Relaxed point defects in Nd2PdTe3 (Pnma)

Each is one defect in a periodic cell, named by the atoms that it adds and removes. Nearby atoms may have rearranged, and its site needn't be the most stable one. Unless it was free, the lattice is the bulk crystal's, which may come from another functional.

Nd in place of one Te atom (Nd25Pd12Te35, charge +3), loosely relaxed in r2SCAN+rVV10:
72
Lattice="0 0 12.142 12.5463 0 0 0 13.2704 0" pbc="T T T"
Nd 8.808 5.574 0.172
Nd 8.806 9.913 0.17
Nd 9.325 1.109 0.58
Te 11.238 3.46 0.771
Te 11.079 7.736 0.765
Te 11.23 12.016 0.769
Te 6.773 3.273 1.398
Te 6.749 7.742 1.447
Te 6.771 12.223 1.4
Te 3.895 1.113 1.964
Nd 0.521 1.109 2.246
Te 3.77 5.529 2.166
Te 3.763 9.97 2.165
Nd 0.469 5.593 2.313
Nd 0.467 9.894 2.315
Pd 2.664 12.264 2.949
Pd 2.67 3.241 2.952
Pd 8.915 3.341 2.98
Pd 8.901 7.741 3.003
Pd 8.911 12.136 2.987
Pd 2.707 7.749 3.132
Nd 6.668 1.105 3.794
Te 10.046 1.105 3.78
Nd 6.65 5.524 3.756
Te 10.042 5.537 3.833
Te 10.045 9.942 3.831
Nd 6.647 9.951 3.752
Te 0.561 3.296 4.607
Te 0.564 12.165 4.609
Te 0.512 7.737 4.653
Te 4.746 3.285 5.195
Te 4.749 12.192 5.195
Te 4.794 7.733 5.276
Nd 2.478 1.1 5.954
Nd 2.506 5.52 5.956
Nd 2.515 9.96 5.96
Nd 9.983 3.326 6.165
Nd 9.987 7.735 6.186
Nd 9.984 12.145 6.159
Te 7.701 5.542 6.819
Te 7.702 9.937 6.812
Te 7.7 1.107 6.876
Te 11.904 1.102 7.543
Te 11.956 5.481 7.54
Te 11.954 9.994 7.543
Nd 5.798 3.396 8.19
Te 2.375 7.743 8.25
Nd 5.811 12.084 8.189
Nd 5.791 7.742 8.34
Te 2.615 3.157 8.421
Te 2.615 12.319 8.424
Pd 9.741 5.466 9.028
Pd 3.534 5.561 9.048
Pd 9.728 10.02 9.012
Pd 3.543 9.921 9.053
Pd 9.874 1.104 9.306
Pd 4.195 1.104 9.676
Nd 12.123 3.319 9.845
Nd 12.002 7.737 9.82
Nd 12.119 12.146 9.846
Te 8.695 7.74 9.921
Te 8.655 3.276 10.069
Te 8.646 12.201 10.069
Te 5.69 5.484 10.624
Te 5.697 9.998 10.63
Nd 6.568 1.11 11.121
Te 1.372 1.105 11.337
Te 1.373 5.626 11.335
Te 1.373 9.864 11.342
Nd 3.528 3.441 11.849
Nd 3.532 12.045 11.85
Nd 3.707 7.742 11.982

Nd in place of one Te atom (Nd25Pd12Te35, charge +5), loosely relaxed in r2SCAN+rVV10:
72
Lattice="0 0 12.142 12.5463 0 0 0 13.2704 0" pbc="T T T"
Nd 8.766 1.111 0.153
Nd 8.772 5.556 0.158
Nd 8.781 9.935 0.161
Te 11.044 3.329 0.79
Te 11.038 7.741 0.758
Te 11.041 12.159 0.797
Te 6.757 7.75 1.458
Te 6.679 3.204 1.578
Te 6.661 12.31 1.575
Nd 4.076 1.125 2.145
Te 3.865 5.508 2.059
Te 3.823 9.972 2.077
Nd 0.362 5.565 2.264
Nd 0.369 9.928 2.263
Nd 0.097 1.117 2.369
Pd 8.972 3.288 2.944
Pd 8.955 12.166 2.942
Pd 2.669 3.398 3.009
Pd 2.697 7.719 2.961
Pd 8.941 7.737 2.994
Pd 2.68 12.133 3
Nd 6.707 5.527 3.77
Nd 6.695 9.955 3.764
Te 10.052 5.515 3.856
Te 10.053 9.96 3.86
Te 10.041 1.095 3.994
Nd 6.994 1.104 4.106
Te 0.603 3.274 4.625
Te 0.576 7.745 4.593
Te 0.607 12.179 4.613
Te 4.722 3.163 5.091
Te 4.73 12.311 5.105
Te 4.788 7.737 5.195
Nd 2.535 5.548 5.968
Nd 2.552 9.926 5.966
Nd 2.463 1.09 6.103
Nd 10.009 7.737 6.2
Nd 10.04 3.347 6.268
Nd 10.045 12.124 6.263
Te 7.712 5.495 6.801
Te 7.71 9.995 6.797
Te 7.826 1.107 7.081
Te 12.044 5.51 7.516
Te 12.047 9.969 7.512
Te 12.057 1.103 7.643
Nd 5.916 7.748 8.218
Nd 5.9 3.326 8.279
Te 2.504 7.735 8.284
Nd 5.899 12.166 8.293
Te 2.527 3.308 8.396
Te 2.513 12.156 8.405
Pd 3.763 1.092 9.05
Pd 3.69 5.548 9.03
Pd 9.898 5.471 9.086
Pd 3.681 9.921 9.058
Pd 9.886 10.014 9.058
Pd 9.923 1.109 9.209
Nd 12.076 7.738 9.828
Nd 12.108 3.338 9.917
Te 8.812 7.742 9.88
Nd 12.098 12.122 9.914
Te 8.72 3.317 9.982
Te 8.721 12.163 9.984
Te 5.863 5.623 10.566
Te 5.861 9.868 10.583
Te 5.678 1.115 10.859
Te 1.346 5.615 11.377
Te 1.352 9.878 11.373
Nd 3.712 3.623 11.546
Nd 3.717 11.869 11.569
Te 1.768 1.112 11.889
Nd 3.723 7.738 11.86

Nd in place of one Te atom (Nd25Pd12Te35, charge +2, atomic moments summing to 0.5 μB), loosely relaxed in r2SCAN+rVV10:
72
Lattice="0 0 12.142 12.5463 0 0 0 13.2704 0" pbc="T T T"
Nd 8.811 5.575 0.181
Nd 8.805 9.912 0.179
Nd 9.332 1.11 0.618
Te 11.222 3.484 0.784
Te 11.087 7.737 0.759
Te 11.212 11.998 0.781
Te 6.774 3.259 1.369
Te 6.747 7.744 1.439
Te 6.759 12.252 1.377
Te 3.843 1.117 1.993
Te 3.774 5.52 2.143
Te 3.766 9.972 2.145
Nd 0.473 1.115 2.275
Nd 0.47 5.592 2.313
Nd 0.466 9.897 2.315
Pd 2.637 12.239 2.938
Pd 2.642 3.265 2.965
Pd 8.875 3.337 3.013
Pd 8.882 7.726 3.018
Pd 8.878 12.118 3.002
Pd 2.715 7.743 3.107
Nd 6.642 5.52 3.747
Nd 6.638 9.958 3.74
Nd 6.64 1.11 3.792
Te 10.021 1.097 3.799
Te 10.045 5.53 3.828
Te 10.042 9.931 3.828
Te 0.551 3.309 4.637
Te 0.557 12.167 4.626
Te 0.528 7.74 4.651
Te 4.729 3.299 5.191
Te 4.734 12.181 5.186
Te 4.783 7.733 5.267
Nd 2.478 1.1 5.957
Nd 2.501 5.517 5.969
Nd 2.513 9.964 5.97
Nd 9.973 3.334 6.177
Nd 10.001 7.732 6.187
Nd 9.978 12.136 6.167
Te 7.706 5.556 6.812
Te 7.701 9.922 6.802
Te 7.7 1.103 6.855
Te 11.98 5.481 7.542
Te 11.973 9.99 7.541
Te 11.873 1.099 7.575
Nd 5.805 3.395 8.179
Nd 5.817 12.081 8.173
Te 2.379 7.747 8.26
Nd 5.788 7.736 8.336
Te 2.631 3.135 8.458
Te 2.624 12.345 8.452
Pd 9.766 5.505 9.014
Pd 3.535 5.559 9.039
Pd 3.547 9.932 9.036
Pd 9.738 9.994 8.984
Pd 9.883 1.105 9.414
Pd 4.298 1.106 9.588
Nd 12.016 7.739 9.826
Nd 12.132 3.325 9.864
Te 8.689 7.743 9.924
Nd 12.125 12.136 9.864
Te 8.691 3.32 10.039
Te 8.675 12.163 10.042
Te 5.695 5.48 10.616
Te 5.698 9.995 10.621
Nd 6.676 1.114 11.015
Te 1.379 5.618 11.343
Te 1.38 9.876 11.348
Te 1.312 1.1 11.384
Nd 3.538 3.397 11.835
Nd 3.546 12.087 11.838
Nd 3.709 7.742 11.966

Nd in place of one Te atom (Nd25Pd12Te35, charge +4, atomic moments summing to 0.5 μB), relaxed in r2SCAN+rVV10:
72
Lattice="0 0 12.142 12.5463 0 0 0 13.2704 0" pbc="T T T"
Nd 8.779 1.109 0.167
Nd 8.781 5.549 0.165
Nd 8.787 9.941 0.169
Te 11.053 3.323 0.8
Te 11.041 7.743 0.767
Te 11.055 12.165 0.806
Te 6.752 7.75 1.459
Te 6.699 3.209 1.573
Te 6.683 12.295 1.572
Nd 4.088 1.119 2.034
Te 3.804 5.484 2.091
Te 3.783 9.996 2.107
Nd 0.371 5.555 2.27
Nd 0.378 9.937 2.267
Nd 0.2 1.119 2.382
Pd 2.668 3.307 3.013
Pd 8.976 3.284 2.965
Pd 2.691 7.727 2.964
Pd 8.924 7.738 3.01
Pd 2.68 12.209 3.007
Pd 8.963 12.166 2.955
Nd 6.691 5.523 3.766
Nd 6.686 9.961 3.765
Te 10.048 5.521 3.862
Te 10.05 9.954 3.867
Te 10.079 1.091 3.984
Nd 7.008 1.105 4.096
Te 0.558 3.325 4.641
Te 0.567 7.744 4.597
Te 0.564 12.141 4.632
Te 4.743 3.17 5.102
Te 4.746 12.31 5.113
Te 4.796 7.739 5.201
Nd 2.553 9.934 5.95
Nd 2.453 1.101 6.014
Nd 2.535 5.551 5.955
Nd 10.013 7.74 6.206
Nd 10.061 3.348 6.261
Nd 10.063 12.123 6.262
Te 7.716 5.498 6.796
Te 7.71 9.993 6.799
Te 7.838 1.108 7.071
Te 12.045 5.519 7.532
Te 12.049 9.961 7.533
Te 12.067 1.104 7.643
Nd 5.912 7.746 8.23
Nd 5.901 3.327 8.275
Te 2.505 7.741 8.281
Nd 5.899 12.167 8.29
Te 2.531 3.309 8.37
Te 2.521 12.169 8.373
Pd 3.785 1.1 9.012
Pd 3.692 5.548 9.025
Pd 3.682 9.937 9.047
Pd 9.898 5.466 9.099
Pd 9.885 10.006 9.079
Pd 9.925 1.103 9.209
Nd 12.069 7.737 9.834
Nd 12.113 3.328 9.923
Te 8.803 7.734 9.891
Nd 12.105 12.132 9.921
Te 8.719 3.311 9.991
Te 8.719 12.161 9.99
Te 5.851 5.615 10.584
Te 5.848 9.866 10.596
Te 5.665 1.109 10.864
Te 1.342 5.623 11.371
Te 1.349 9.87 11.367
Nd 3.683 3.62 11.553
Nd 3.693 11.868 11.578
Te 1.703 1.108 11.786
Nd 3.722 7.737 11.905

Pd in place of one Nd atom (Nd23Pd13Te36, charge +1), relaxed in r2SCAN+rVV10:
72
Lattice="0 0 12.142 12.5463 0 0 0 13.2704 0" pbc="T T T"
Nd 8.792 1.118 0.191
Nd 8.809 5.524 0.186
Nd 8.804 9.969 0.172
Te 11.101 3.3 0.766
Te 11.102 7.74 0.767
Te 11.093 12.184 0.786
Te 6.745 3.334 1.473
Te 6.774 7.74 1.465
Te 6.772 12.163 1.494
Te 3.759 1.105 2.236
Te 3.808 5.575 2.182
Nd 0.398 9.941 2.224
Te 3.78 9.983 2.214
Nd 0.407 5.492 2.299
Nd 0.409 1.145 2.361
Pd 8.936 3.334 2.978
Pd 2.667 3.379 3.001
Pd 2.618 7.777 2.99
Pd 8.963 7.759 2.985
Pd 2.566 12.168 3.045
Pd 8.931 12.16 3.032
Te 10.026 1.123 3.847
Nd 6.626 1.154 3.828
Nd 6.683 5.521 3.819
Te 10.066 5.535 3.822
Nd 6.712 9.911 3.79
Te 10.089 9.965 3.835
Te 0.579 3.302 4.644
Te 0.552 7.714 4.628
Te 0.396 12.109 4.633
Te 4.824 3.362 5.244
Te 4.831 7.719 5.288
Te 5.024 12.079 5.316
Pd 2.603 12.992 5.706
Nd 2.575 9.934 5.848
Nd 2.559 5.466 5.961
Nd 10.05 3.329 6.182
Nd 10.034 7.749 6.183
Nd 9.978 12.193 6.235
Te 7.714 1.156 6.862
Te 7.756 5.536 6.86
Te 7.754 9.931 6.867
Te 11.99 1.098 7.515
Te 12.022 5.541 7.523
Te 12.021 9.959 7.52
Te 2.499 3.322 8.306
Nd 5.809 3.333 8.298
Nd 5.867 7.73 8.331
Te 2.49 7.812 8.306
Nd 5.85 12.204 8.344
Te 2.48 12.358 8.256
Pd 9.87 1.136 9.081
Pd 9.891 5.537 9.1
Pd 9.87 9.958 9.08
Pd 3.491 10.116 9.129
Pd 3.514 5.582 9.221
Pd 3.487 1.165 9.459
Nd 12.14 3.276 9.844
Te 8.713 3.336 9.946
Nd 12.129 7.726 9.868
Te 8.731 12.177 9.932
Nd 12.08 12.161 9.853
Te 8.738 7.745 9.957
Te 5.757 5.541 10.642
Te 5.721 9.969 10.614
Te 5.817 1.136 10.657
Te 1.453 9.998 11.302
Te 1.407 1.071 11.382
Te 1.42 5.525 11.381
Nd 3.718 3.323 11.973
Nd 3.714 7.752 11.952
Nd 3.763 12.205 12.001

Pd in place of one Nd atom (Nd23Pd13Te36, charge -1), relaxed in r2SCAN+rVV10:
72
Lattice="0 0 12.142 12.5463 0 0 0 13.2704 0" pbc="T T T"
Nd 8.811 5.528 0.147
Nd 8.81 9.963 0.146
Nd 8.811 1.111 0.175
Te 11.095 3.307 0.747
Te 11.098 7.742 0.736
Te 11.092 12.172 0.736
Te 6.771 7.757 1.439
Te 6.76 3.342 1.468
Te 6.77 12.166 1.464
Te 3.777 1.116 2.181
Te 3.784 5.557 2.185
Te 3.799 9.951 2.171
Nd 0.396 5.51 2.259
Nd 0.401 9.986 2.262
Nd 0.433 1.105 2.377
Pd 8.914 3.313 3.02
Pd 2.64 3.357 2.972
Pd 2.614 7.769 2.971
Pd 2.642 12.144 2.977
Pd 8.907 12.14 3.041
Pd 8.835 7.72 3.105
Nd 6.63 1.101 3.803
Te 10.038 1.096 3.822
Nd 6.666 5.523 3.798
Te 10.037 5.528 3.848
Te 10.037 9.924 3.839
Nd 6.669 9.968 3.811
Te 0.504 3.363 4.56
Te 0.504 7.732 4.587
Te 0.511 12.106 4.579
Te 4.76 3.24 5.297
Te 4.796 7.742 5.283
Te 4.7 12.233 5.259
Nd 2.502 5.491 5.89
Nd 2.486 9.976 5.912
Nd 10.04 3.295 6.173
Nd 10.001 7.729 6.214
Nd 10.048 12.163 6.167
Pd 3.781 1.092 6.725
Te 7.752 1.098 6.822
Te 7.717 5.5 6.836
Te 7.726 9.97 6.845
Te 11.988 1.092 7.498
Te 12.016 5.516 7.525
Te 12.018 9.945 7.529
Te 2.473 3.203 8.126
Te 2.537 12.282 8.171
Nd 5.839 3.273 8.315
Te 2.5 7.725 8.273
Nd 5.849 7.748 8.313
Nd 5.841 12.21 8.295
Pd 9.879 1.105 9.092
Pd 3.554 5.421 9.059
Pd 9.892 5.523 9.112
Pd 3.559 10.007 9.075
Pd 9.893 9.954 9.117
Pd 3.433 1.16 9.55
Nd 12.108 3.247 9.822
Nd 12.114 12.201 9.815
Te 8.725 3.315 9.94
Te 8.738 7.739 9.918
Nd 12.124 7.72 9.854
Te 8.733 12.162 9.943
Te 5.73 5.536 10.624
Te 5.737 9.967 10.624
Te 5.826 1.089 10.653
Te 1.451 5.48 11.323
Te 1.446 9.982 11.319
Te 1.369 1.1 11.433
Nd 3.737 3.295 11.992
Nd 3.702 7.736 11.959
Nd 3.721 12.181 11.981

Pd in place of one Nd atom (Nd23Pd13Te36, charge -3), loosely relaxed in r2SCAN+rVV10:
72
Lattice="0 0 12.142 12.5463 0 0 0 13.2704 0" pbc="T T T"
Nd 8.838 5.505 0.113
Nd 8.847 9.974 0.121
Nd 8.875 1.106 0.195
Te 11.091 7.741 0.746
Te 11.084 3.323 0.773
Te 11.089 12.168 0.769
Te 6.797 3.327 1.449
Te 6.81 7.74 1.444
Te 6.799 12.158 1.447
Te 3.828 1.111 2.137
Te 3.853 9.913 2.147
Te 3.852 5.579 2.158
Nd 0.397 5.483 2.26
Nd 0.405 10.023 2.265
Pd 2.57 3.498 2.849
Pd 2.61 12 2.907
Pd 2.629 7.751 2.978
Pd 8.91 3.344 3.057
Pd 8.899 7.744 3.086
Pd 8.897 12.147 3.075
Pd 1.414 1.109 3.365
Nd 6.68 1.104 3.788
Te 10.044 1.11 3.801
Nd 6.694 5.519 3.776
Nd 6.692 9.953 3.775
Te 10.061 5.544 3.869
Te 10.058 9.946 3.864
Te 0.469 3.353 4.595
Te 0.516 7.745 4.575
Te 0.469 12.131 4.607
Te 4.804 3.312 5.285
Te 4.815 7.738 5.28
Te 4.802 12.165 5.281
Nd 2.504 5.501 5.868
Nd 2.502 9.99 5.873
Nd 2.493 1.11 5.962
Nd 10.013 3.29 6.169
Nd 9.997 7.743 6.216
Nd 10.012 12.198 6.169
Te 7.697 1.107 6.847
Te 7.704 5.516 6.83
Te 7.705 9.967 6.825
Te 12.004 1.118 7.516
Te 12.013 5.531 7.517
Te 12.012 9.969 7.518
Te 2.445 7.74 8.228
Te 2.473 3.334 8.279
Nd 5.814 3.29 8.345
Nd 5.834 7.743 8.324
Te 2.474 12.15 8.289
Nd 5.815 12.194 8.342
Pd 9.907 1.089 9.139
Pd 9.869 5.506 9.077
Pd 3.615 5.563 9.069
Pd 3.62 9.919 9.061
Pd 9.878 9.948 9.089
Pd 3.509 1.109 9.252
Nd 12.102 7.736 9.842
Te 8.724 3.296 9.921
Nd 12.12 3.299 9.891
Te 8.737 7.731 9.892
Te 8.725 12.161 9.924
Nd 12.119 12.172 9.89
Te 5.751 5.513 10.641
Te 5.752 9.957 10.639
Te 5.775 1.096 10.659
Te 1.415 1.109 11.382
Te 1.438 5.549 11.356
Te 1.435 9.937 11.358
Nd 3.72 7.738 11.934
Nd 3.688 3.28 11.988
Nd 3.689 12.199 11.99

Pd in place of one Nd atom (Nd23Pd13Te36, charge -2, atomic moments summing to 0.8 μB), relaxed in r2SCAN+rVV10:
72
Lattice="0 0 12.142 12.5463 0 0 0 13.2704 0" pbc="T T T"
Nd 8.807 5.522 0.143
Nd 8.805 9.965 0.145
Nd 8.808 1.108 0.167
Te 11.096 3.304 0.747
Te 11.092 7.741 0.746
Te 11.097 12.171 0.74
Te 6.771 7.749 1.439
Te 6.763 3.331 1.465
Te 6.767 12.169 1.464
Te 3.768 1.111 2.159
Te 3.793 5.555 2.16
Te 3.797 9.939 2.155
Nd 0.4 5.511 2.281
Nd 0.405 9.979 2.281
Nd 0.434 1.106 2.376
Pd 2.632 3.357 2.938
Pd 2.635 12.135 2.948
Pd 8.903 3.317 3.036
Pd 2.613 7.752 2.972
Pd 8.898 12.144 3.046
Pd 8.844 7.733 3.107
Nd 6.598 1.104 3.819
Te 10.031 1.098 3.827
Nd 6.662 5.518 3.803
Te 10.032 5.53 3.849
Te 10.038 9.937 3.844
Nd 6.665 9.959 3.808
Te 0.525 3.351 4.576
Te 0.514 7.734 4.601
Te 0.524 12.118 4.582
Te 4.747 12.168 5.231
Te 4.761 3.301 5.258
Te 4.788 7.735 5.286
Nd 2.503 5.488 5.927
Nd 2.499 9.986 5.928
Nd 10.041 3.298 6.174
Nd 9.987 7.736 6.206
Nd 10.046 12.172 6.173
Pd 3.917 1.087 6.734
Te 7.752 1.103 6.825
Te 7.72 5.504 6.841
Te 7.725 9.974 6.845
Te 11.998 1.103 7.497
Te 12.001 5.537 7.516
Te 12.004 9.944 7.517
Te 2.492 3.232 8.179
Te 2.508 12.248 8.193
Nd 5.8 3.264 8.296
Te 2.491 7.735 8.282
Nd 5.839 7.744 8.317
Nd 5.804 12.22 8.286
Pd 9.891 1.097 9.095
Pd 3.559 5.463 9.085
Pd 9.889 5.516 9.124
Pd 9.894 9.948 9.125
Pd 3.571 9.999 9.073
Pd 3.442 1.121 9.523
Nd 12.116 3.275 9.814
Nd 12.12 12.193 9.811
Te 8.719 3.305 9.93
Te 8.734 7.735 9.922
Nd 12.116 7.732 9.856
Te 8.725 12.161 9.933
Te 5.828 1.095 10.648
Te 5.745 5.522 10.624
Te 5.744 9.959 10.626
Te 1.429 5.507 11.349
Te 1.429 9.969 11.347
Te 1.368 1.105 11.42
Nd 3.705 7.735 11.946
Nd 3.722 3.301 11.956
Nd 3.716 12.176 11.956

Pd in place of one Te atom (Nd24Pd13Te35, charge +1, atomic moments summing to 0.9 μB), loosely relaxed in r2SCAN+rVV10:
72
Lattice="0 0 12.142 12.5463 0 0 0 13.2704 0" pbc="T T T"
Nd 3.714 7.727 0.003
Nd 8.775 1.117 0.207
Nd 8.764 5.546 0.175
Nd 8.761 9.962 0.18
Te 11.064 3.358 0.76
Te 11.047 7.748 0.766
Te 11.061 12.142 0.771
Te 6.719 3.313 1.54
Te 6.744 7.764 1.546
Te 6.706 12.197 1.547
Pd 4.875 1.117 1.553
Nd 0.397 1.125 2.16
Nd 0.368 5.577 2.266
Nd 0.366 9.935 2.268
Te 3.634 5.336 2.355
Te 3.618 10.147 2.367
Pd 2.931 2.525 2.788
Pd 2.925 12.979 2.787
Pd 2.682 7.727 3.023
Pd 8.878 3.277 3.059
Pd 8.908 7.711 3.102
Pd 8.883 12.168 3.05
Nd 6.654 5.521 3.847
Nd 6.688 1.115 3.94
Te 10.078 1.095 3.881
Te 10.044 5.486 3.878
Nd 6.653 9.977 3.851
Te 10.029 9.961 3.871
Te 0.733 3.307 4.446
Te 0.736 12.187 4.445
Te 0.499 7.749 4.604
Te 4.821 7.744 5.322
Te 4.838 3.287 5.36
Te 4.839 12.206 5.355
Nd 2.551 5.546 5.948
Nd 2.558 9.955 5.942
Nd 2.557 1.11 5.97
Nd 10.004 3.298 6.225
Nd 9.987 7.733 6.231
Nd 10.006 12.169 6.216
Te 7.704 5.524 6.891
Te 7.707 9.958 6.894
Te 7.742 1.104 6.959
Te 12.011 1.092 7.51
Te 12 5.493 7.513
Te 12.001 9.976 7.512
Te 2.474 3.325 8.304
Te 2.446 7.741 8.273
Te 2.468 12.158 8.301
Nd 5.839 3.32 8.405
Nd 5.819 7.737 8.402
Nd 5.838 12.153 8.405
Pd 3.625 1.105 9.124
Pd 9.892 1.105 9.136
Pd 3.592 5.549 9.126
Pd 9.863 5.533 9.112
Pd 3.603 9.941 9.102
Pd 9.864 9.952 9.119
Nd 12.082 7.731 9.842
Nd 12.097 3.303 9.859
Nd 12.094 12.146 9.868
Te 8.728 3.313 9.986
Te 8.72 7.74 9.971
Te 8.724 12.164 9.993
Te 5.698 1.098 10.783
Te 5.697 5.537 10.755
Te 5.687 9.927 10.758
Te 1.436 1.101 11.331
Te 1.42 5.564 11.38
Te 1.426 9.913 11.384
Nd 3.645 3.319 11.976
Nd 3.648 12.153 11.987

Te in place of one Nd atom (Nd23Pd12Te37, charge +1), loosely relaxed in r2SCAN+rVV10:
72
Lattice="0 0 12.142 12.5463 0 0 0 13.2704 0" pbc="T T T"
Nd 8.817 1.109 0.181
Nd 8.779 5.532 0.159
Nd 8.792 9.948 0.162
Te 11.055 7.744 0.749
Te 11.043 3.345 0.772
Te 11.04 12.144 0.789
Te 6.761 3.318 1.51
Te 6.733 7.751 1.523
Te 6.765 12.188 1.518
Te 4.063 1.104 2.019
Te 0.805 1.109 2.072
Te 3.686 5.406 2.309
Nd 0.327 5.567 2.283
Nd 0.335 9.927 2.28
Te 3.689 10.085 2.297
Pd 2.392 3.032 2.74
Pd 2.386 12.461 2.745
Pd 9.001 3.273 2.961
Pd 8.901 7.735 3.05
Pd 2.66 7.75 3.001
Pd 8.989 12.195 2.993
Nd 6.669 5.495 3.816
Nd 6.671 9.987 3.815
Nd 6.799 1.113 3.898
Te 10.16 1.102 3.855
Te 10.025 5.524 3.853
Te 10.025 9.947 3.863
Te 0.532 7.736 4.634
Te 0.605 3.425 4.692
Te 0.594 12.039 4.682
Te 4.811 3.273 5.33
Te 4.841 7.741 5.288
Te 4.813 12.213 5.337
Nd 2.49 1.11 6.019
Nd 2.582 5.567 5.985
Nd 2.584 9.924 5.998
Nd 10.034 3.308 6.175
Nd 10.007 7.736 6.217
Nd 10.026 12.183 6.183
Te 7.76 1.111 6.923
Te 7.723 5.526 6.853
Te 7.728 9.964 6.856
Te 12.024 5.535 7.524
Te 12.016 9.968 7.515
Te 12.021 1.112 7.57
Te 2.489 7.742 8.329
Te 2.467 3.324 8.372
Nd 5.869 3.342 8.356
Nd 5.864 7.744 8.358
Nd 5.872 12.145 8.359
Te 2.466 12.163 8.385
Pd 3.603 1.11 9.149
Pd 9.861 1.097 9.118
Pd 9.879 5.515 9.089
Pd 9.876 9.938 9.094
Pd 3.62 5.535 9.153
Pd 3.613 9.954 9.168
Nd 12.057 3.349 9.894
Te 8.752 7.727 9.944
Nd 12.11 7.744 9.852
Nd 12.049 12.123 9.893
Te 8.728 3.319 9.97
Te 8.729 12.147 9.964
Te 5.788 1.101 10.652
Te 5.768 5.564 10.708
Te 5.768 9.906 10.714
Te 1.463 1.097 11.34
Te 1.425 5.553 11.396
Te 1.424 9.937 11.395
Nd 3.741 3.364 11.857
Nd 3.745 12.108 11.857
Nd 3.722 7.735 12.084

Te in place of one Nd atom (Nd23Pd12Te37, charge -1), loosely relaxed in r2SCAN+rVV10:
72
Lattice="0 0 12.142 12.5463 0 0 0 13.2704 0" pbc="T T T"
Nd 8.78 1.104 0.147
Nd 8.828 5.515 0.13
Nd 8.824 9.959 0.128
Te 11.079 3.293 0.768
Te 11.109 7.739 0.758
Te 11.079 12.183 0.77
Te 6.802 7.735 1.4
Te 6.773 3.325 1.455
Te 6.774 12.156 1.454
Te 3.819 9.924 2.139
Te 3.778 1.108 2.171
Te 3.82 5.576 2.158
Nd 0.422 5.501 2.286
Nd 0.42 9.988 2.288
Nd 0.449 1.109 2.416
Pd 2.657 3.372 2.936
Pd 2.649 12.12 2.936
Pd 8.929 3.313 3.011
Pd 8.96 7.73 2.995
Pd 2.646 7.755 3.02
Pd 8.933 12.169 3.01
Nd 6.739 9.895 3.744
Nd 6.649 1.097 3.758
Te 10.081 5.519 3.837
Nd 6.751 5.572 3.76
Te 10.072 9.953 3.834
Te 10.061 1.107 3.857
Te 0.568 3.355 4.607
Te 0.513 7.737 4.589
Te 0.569 12.115 4.611
Te 4.848 3.454 5.16
Te 4.862 12.008 5.183
Te 4.844 7.737 5.292
Nd 2.535 5.539 5.867
Nd 2.527 9.944 5.875
Nd 10.049 3.302 6.179
Nd 9.998 7.735 6.179
Nd 10.053 12.173 6.174
Te 7.731 1.102 6.782
Te 7.739 5.512 6.839
Te 7.739 9.967 6.837
Te 3.578 1.102 6.867
Te 12.003 1.105 7.538
Te 11.998 5.54 7.532
Te 11.998 9.947 7.531
Te 2.435 7.739 8.238
Nd 5.81 3.274 8.264
Te 2.418 3.429 8.321
Nd 5.879 7.74 8.337
Te 2.428 12.057 8.342
Nd 5.817 12.208 8.26
Pd 9.851 1.095 9.068
Pd 9.843 5.494 9.084
Pd 9.845 9.964 9.09
Pd 3.602 5.596 9.153
Pd 3.595 9.877 9.164
Pd 3.231 1.122 9.516
Nd 12.032 3.276 9.848
Nd 12.087 7.733 9.848
Te 8.68 3.291 9.922
Te 8.744 7.73 9.925
Te 8.681 12.169 9.925
Nd 12.031 12.186 9.853
Te 5.727 1.099 10.594
Te 5.773 5.488 10.643
Te 5.782 9.985 10.636
Te 1.412 9.953 11.35
Te 1.419 5.514 11.351
Te 1.31 1.109 11.466
Nd 3.728 7.738 11.934
Nd 3.701 3.317 11.989
Nd 3.699 12.164 11.971

Te in place of one Nd atom (Nd23Pd12Te37, charge -3), relaxed in r2SCAN+rVV10:
72
Lattice="0 0 12.142 12.5463 0 0 0 13.2704 0" pbc="T T T"
Nd 8.743 5.564 0.11
Nd 8.767 9.93 0.135
Nd 8.833 1.11 0.181
Te 10.967 3.454 0.688
Te 10.979 12.048 0.686
Te 11.052 7.744 0.76
Te 6.835 3.357 1.519
Te 6.833 12.148 1.515
Te 6.729 7.757 1.551
Te 0.743 1.117 1.66
Nd 0.339 5.437 2.263
Nd 0.338 10.052 2.269
Te 3.679 5.414 2.392
Te 3.667 10.091 2.401
Te 4.075 1.117 2.508
Pd 2.215 3.148 2.472
Pd 2.219 12.36 2.474
Pd 2.581 7.75 2.885
Pd 8.996 3.277 3.082
Pd 8.904 7.719 3.079
Pd 8.982 12.169 3.089
Te 10.198 1.092 3.84
Nd 6.706 5.512 3.846
Nd 6.703 9.978 3.848
Nd 6.876 1.11 3.92
Te 10.059 5.53 3.902
Te 10.05 9.929 3.897
Te 0.53 7.73 4.601
Te 0.595 3.38 4.708
Te 0.591 12.086 4.707
Te 4.959 3.342 5.426
Te 4.898 7.737 5.352
Te 4.955 12.139 5.426
Nd 2.641 1.111 5.649
Nd 2.596 5.533 5.905
Nd 2.593 9.95 5.904
Nd 10.086 3.293 6.188
Nd 10.025 7.74 6.233
Nd 10.088 12.188 6.192
Te 7.789 1.11 6.949
Te 7.757 5.535 6.893
Te 7.757 9.961 6.891
Te 12.04 9.922 7.54
Te 12.042 1.109 7.581
Te 12.036 5.565 7.55
Te 2.497 3.29 8.22
Te 2.495 12.177 8.222
Te 2.487 7.737 8.25
Nd 5.857 3.344 8.429
Nd 5.842 7.75 8.403
Nd 5.86 12.15 8.429
Pd 3.712 1.096 9.004
Pd 9.888 1.091 9.14
Pd 3.612 5.512 9.092
Pd 9.853 5.523 9.065
Pd 9.869 9.942 9.069
Pd 3.618 9.954 9.095
Nd 12.077 3.377 9.844
Nd 12.083 12.094 9.84
Te 8.704 3.317 9.939
Te 8.722 7.74 9.929
Nd 12.118 7.741 9.888
Te 8.705 12.146 9.945
Te 5.732 1.11 10.752
Te 5.686 5.553 10.757
Te 5.691 9.941 10.765
Te 1.508 1.106 11.118
Te 1.467 5.544 11.368
Te 1.472 9.946 11.37
Nd 3.697 3.281 12.105
Nd 3.698 7.745 12.138
Nd 3.701 12.212 12.107
